Relaxed structures from a DFT study of CH3C(O)O adsorbed on Ir(211)

They can include metastable forms and reference structures, such as a clean host or a free molecule. Learned potentials proposed many of the starting structures, and made any amorphous part.

A slab (C2H3Ir72O2), relaxed in rev-vdW-DF2 with the first 36 atoms held:
79
Lattice="10.5678 0 0 -2.1136 10.3543 0 0 0 27.5" pbc="T T F"
Ir 9.511 0.863 6
Ir 7.397 2.589 6
Ir 5.284 4.314 6
Ir 3.17 6.04 6
Ir 1.057 7.766 6
Ir -1.057 9.492 6
Ir 3.523 0 6.788
Ir 1.409 1.726 6.788
Ir -0.705 3.451 6.788
Ir 7.75 5.177 6.788
Ir 5.636 6.903 6.788
Ir 3.523 8.629 6.788
Ir 5.988 0.863 7.575
Ir 3.875 2.589 7.575
Ir 1.761 4.314 7.575
Ir -0.352 6.04 7.575
Ir 8.102 7.766 7.575
Ir 5.988 9.492 7.575
Ir 0 0 8.363
Ir 8.454 1.726 8.363
Ir 6.341 3.451 8.363
Ir 4.227 5.177 8.363
Ir 2.114 6.903 8.363
Ir 0 8.629 8.363
Ir 2.466 0.863 9.151
Ir 0.352 2.589 9.151
Ir 8.806 4.314 9.151
Ir 6.693 6.04 9.151
Ir 4.579 7.766 9.151
Ir 2.466 9.492 9.151
Ir 7.045 0 9.938
Ir 4.932 1.726 9.938
Ir 2.818 3.451 9.938
Ir 0.705 5.177 9.938
Ir -1.409 6.903 9.938
Ir 7.045 8.629 9.938
Ir 9.493 0.841 10.718
Ir 7.377 2.569 10.719
Ir 5.269 4.296 10.718
Ir 3.156 6.023 10.718
Ir 1.042 7.748 10.718
Ir -1.072 9.468 10.719
Ir 1.388 1.698 11.456
Ir 9.841 3.425 11.456
Ir 7.73 5.156 11.454
Ir 5.616 6.88 11.455
Ir 3.504 8.604 11.455
Ir 1.392 10.331 11.454
Ir 6.014 0.855 12.284
Ir 3.889 2.592 12.254
Ir 1.769 4.323 12.25
Ir -0.352 6.054 12.254
Ir 8.089 7.789 12.284
Ir 5.989 9.493 12.291
Ir 0.004 0.007 13.132
Ir 8.46 1.731 13.132
Ir 6.344 3.457 13.149
Ir 0.005 8.633 13.149
Ir 4.229 5.181 13.152
Ir 2.117 6.905 13.152
Ir 2.449 0.853 13.773
Ir 0.348 2.583 13.774
Ir 8.8 4.296 13.773
Ir 6.688 6.022 13.772
Ir 4.561 7.743 13.772
Ir 2.45 9.483 13.772
Ir 4.848 1.67 14.497
Ir 2.76 3.38 14.498
Ir 0.646 5.106 14.498
Ir 9.121 6.81 14.497
Ir 7.015 8.555 14.544
Ir 4.866 10.31 14.544
O 7.411 0.082 16.547
O 7.052 9.002 16.548
C 6.245 9.805 17.125
C 6.404 10.012 18.603
H 8.36 0.714 18.851
H 7.393 9.678 18.933
H 5.634 9.425 19.126

A slab (C2H3Ir72O2), relaxed in rev-vdW-DF2 with the first 36 atoms held:
79
Lattice="10.5678 0 0 -2.1136 10.3543 0 0 0 27.5" pbc="T T F"
Ir 9.511 0.863 6
Ir 7.397 2.589 6
Ir 5.284 4.314 6
Ir 3.17 6.04 6
Ir 1.057 7.766 6
Ir -1.057 9.492 6
Ir 3.523 0 6.788
Ir 1.409 1.726 6.788
Ir -0.705 3.451 6.788
Ir 7.75 5.177 6.788
Ir 5.636 6.903 6.788
Ir 3.523 8.629 6.788
Ir 5.988 0.863 7.575
Ir 3.875 2.589 7.575
Ir 1.761 4.314 7.575
Ir -0.352 6.04 7.575
Ir 8.102 7.766 7.575
Ir 5.988 9.492 7.575
Ir 0 0 8.363
Ir 8.454 1.726 8.363
Ir 6.341 3.451 8.363
Ir 4.227 5.177 8.363
Ir 2.114 6.903 8.363
Ir 0 8.629 8.363
Ir 2.466 0.863 9.151
Ir 0.352 2.589 9.151
Ir 8.806 4.314 9.151
Ir 6.693 6.04 9.151
Ir 4.579 7.766 9.151
Ir 2.466 9.492 9.151
Ir 7.045 0 9.938
Ir 4.932 1.726 9.938
Ir 2.818 3.451 9.938
Ir 0.705 5.177 9.938
Ir -1.409 6.903 9.938
Ir 7.045 8.629 9.938
Ir 9.497 0.846 10.718
Ir 7.383 2.571 10.718
Ir 5.269 4.291 10.719
Ir 3.152 6.018 10.718
Ir 1.037 7.746 10.719
Ir -1.071 9.473 10.718
Ir 1.389 1.703 11.455
Ir 9.845 3.427 11.455
Ir 7.733 5.153 11.454
Ir 5.615 6.876 11.456
Ir 3.5 8.602 11.456
Ir 1.389 10.333 11.454
Ir 5.989 0.877 12.254
Ir 3.862 2.612 12.284
Ir 1.762 4.316 12.291
Ir -0.327 6.032 12.284
Ir 8.116 7.769 12.254
Ir 5.996 9.501 12.251
Ir 6.346 3.456 13.149
Ir 4.231 5.184 13.132
Ir 2.119 6.908 13.132
Ir 0.003 8.635 13.149
Ir 0.002 0.004 13.152
Ir 8.457 1.728 13.152
Ir 2.461 0.846 13.772
Ir 0.334 2.567 13.772
Ir 8.79 4.306 13.772
Ir 6.676 6.03 13.773
Ir 4.575 7.76 13.774
Ir 2.459 9.473 13.773
Ir 4.894 1.633 14.497
Ir 2.788 3.379 14.544
Ir 0.639 5.133 14.544
Ir 9.076 6.847 14.497
Ir 6.988 8.557 14.498
Ir 4.873 10.284 14.498
O 2.832 3.833 16.546
O 1.076 5.267 16.546
C 2.025 4.637 17.124
C 2.189 4.839 18.601
H 3.234 4.686 18.891
H 1.844 5.838 18.888
H 1.57 4.095 19.127

A slab (C2H3Ir72O2), relaxed in rev-vdW-DF2 with the first 36 atoms held:
79
Lattice="10.5678 0 0 -2.1136 10.3543 0 0 0 27.5" pbc="T T F"
Ir 9.511 0.863 6
Ir 7.397 2.589 6
Ir 5.284 4.314 6
Ir 3.17 6.04 6
Ir 1.057 7.766 6
Ir -1.057 9.492 6
Ir 3.523 0 6.788
Ir 1.409 1.726 6.788
Ir -0.705 3.451 6.788
Ir 7.75 5.177 6.788
Ir 5.636 6.903 6.788
Ir 3.523 8.629 6.788
Ir 5.988 0.863 7.575
Ir 3.875 2.589 7.575
Ir 1.761 4.314 7.575
Ir -0.352 6.04 7.575
Ir 8.102 7.766 7.575
Ir 5.988 9.492 7.575
Ir 0 0 8.363
Ir 8.454 1.726 8.363
Ir 6.341 3.451 8.363
Ir 4.227 5.177 8.363
Ir 2.114 6.903 8.363
Ir 0 8.629 8.363
Ir 2.466 0.863 9.151
Ir 0.352 2.589 9.151
Ir 8.806 4.314 9.151
Ir 6.693 6.04 9.151
Ir 4.579 7.766 9.151
Ir 2.466 9.492 9.151
Ir 7.045 0 9.938
Ir 4.932 1.726 9.938
Ir 2.818 3.451 9.938
Ir 0.705 5.177 9.938
Ir -1.409 6.903 9.938
Ir 7.045 8.629 9.938
Ir 9.498 0.843 10.72
Ir 7.378 2.571 10.72
Ir 5.27 4.298 10.716
Ir 3.157 6.024 10.72
Ir 1.044 7.751 10.715
Ir -1.071 9.475 10.712
Ir 7.732 5.153 11.448
Ir 1.394 10.334 11.446
Ir 1.388 1.7 11.45
Ir 9.839 3.421 11.456
Ir 5.601 6.886 11.488
Ir 3.511 8.592 11.482
Ir -0.341 6.041 12.25
Ir 8.101 7.774 12.245
Ir 6.011 0.856 12.281
Ir 3.886 2.591 12.253
Ir 1.765 4.321 12.253
Ir 5.986 9.496 12.279
Ir -0.003 0.009 13.144
Ir 8.449 1.718 13.139
Ir 4.226 5.167 13.13
Ir 2.1 6.898 13.121
Ir 0.001 8.632 13.147
Ir 6.347 3.449 13.152
Ir 2.445 0.847 13.772
Ir 0.345 2.575 13.774
Ir 8.796 4.303 13.774
Ir 6.697 6.007 13.771
Ir 4.582 7.751 13.846
Ir 2.422 9.502 13.76
Ir 4.846 1.682 14.5
Ir 2.761 3.377 14.498
Ir 0.644 5.098 14.501
Ir 9.113 6.827 14.495
Ir 7.081 8.538 14.49
Ir 4.874 10.307 14.541
O 4.192 7.494 15.914
O 4.691 9.638 16.495
C 4.328 8.436 16.759
C 4.005 8.124 18.191
H 4.155 7.058 18.393
H 2.945 8.367 18.364
H 4.613 8.743 18.861
